Orthorhombic Ra2PdO3 from first principles

The starting structure is a guess, made by putting other elements into another crystal's structure, with its cell estimated from like compounds, by learned potentials and a fit to DFT's volumes.

How was it computed?
The geometry is from r2SCAN (our DFT code, 540 eV cutoff) under symmetry constraints. Single-point runs followed with the hybrid HSE06 (our DFT code). Values from PBEsol (our DFT code) and the machine-learned potential PET-MAD-S 1.6 follow a separate relaxation.

Computing times, on virtual CPUs of a shared AMD EPYC server
Method | k-points | One run
r2SCAN (our DFT code) | 10×10×10 | 1.8 min on 2 CPUs
r2SCAN (VASP) | 10×10×10 | not given
PBEsol (our DFT code) | 10×10×10 | 1.7 min on 1 CPU
r2SCAN+D3(BJ)-ATM (our DFT code) | 10×10×10 | 73 s on 1 CPU
MGGAC (VASP) | 10×10×10 | not given
HSE06 (our DFT code) | 6×6×6 | 2 min on 4 CPUs
PET-MAD-S 1.6 | n/a | under 1 s on 1 CPU
One run is the wall time to compute the 6-atom cell from scratch, at fixed geometry with those k-points, plus any analysis of its bands, orbitals and charges, which differs between methods.

Spin-orbit coupling is left out of the properties listed below, though the crystal holds Ra. The density of states is a broadened average over interpolated bands, and can be 20% or more from the value at the Fermi level itself.

What does the calculation predict?
Property | Method and value
Band gap (eV) | r2SCAN gives 0.11, HSE06 gives 1.44, PBEsol gives 0.00
Formation energy (eV/atom) | r2SCAN gives −2.041, PBEsol gives −1.894
Volume per atom (Å³) | r2SCAN gives 18.87, PBEsol gives 18.28, PET-MAD-S 1.6 gives 18.64
Bulk modulus (GPa) | PBEsol gives 92, PET-MAD-S 1.6 gives 84
Density of states at E_F (states/eV per atom) | PBEsol gives 0.19
Shear modulus (GPa) | PBEsol gives 41, PET-MAD-S 1.6 gives 39
Debye temperature from elasticity (K) | PBEsol gives 267, PET-MAD-S 1.6 gives 263
Highest phonon at Γ (cm⁻¹) | PBEsol gives 479, PET-MAD-S 1.6 gives 489

What is known of its stability?
At 0 K, PBEsol finds it unstable, with imaginary vibration at the zone centre (down to 50i cm⁻¹).

Where are the atoms?
The crystal is orthorhombic, Immm (No. 71), with a = 4.001 Å, b = 4.155 Å, c = 13.620 Å. Its sites are O 2d (0, 1/2, 0), 4i (0, 0, 0.1515); Pd 2a (0, 0, 0); Ra 4i (0, 0, 0.3553).